Relaxed point defects in NaGdO2 (I41/amd)

Each is one defect in a periodic cell, named by the atoms that it adds and removes. Nearby atoms may have rearranged, and its site needn't be the most stable one. Unless it was free, the lattice is the bulk crystal's, which may come from another functional.

One interstitial O atom (Gd4Na4O9), relaxed in r2SCAN with the lattice free:
17
Lattice="2.3029 -2.348 5.4356 0 0 -10.8712 4.6096 4.6997 -0.0001" pbc="T T T"
Gd 2.302 1.137 -9.456
O 2.341 1.138 -7.052
O 4.66 3.444 -6.282
Na 2.35 1.38 -4.51
O 4.648 1.12 -4.385
Gd 4.691 3.452 -4.02
O 2.353 -1.96 -3.496
O 2.333 -0.499 -3.496
Na 4.648 1.12 -1.668
O 4.651 3.451 -1.616
Gd 2.343 -1.229 -1.226
O 2.332 1.145 -0.846
Na 4.642 3.209 0.925
O 2.343 -1.229 1.055
O 4.648 1.121 1.794
Na 2.343 -1.229 3.763
Gd 4.648 1.121 4.134
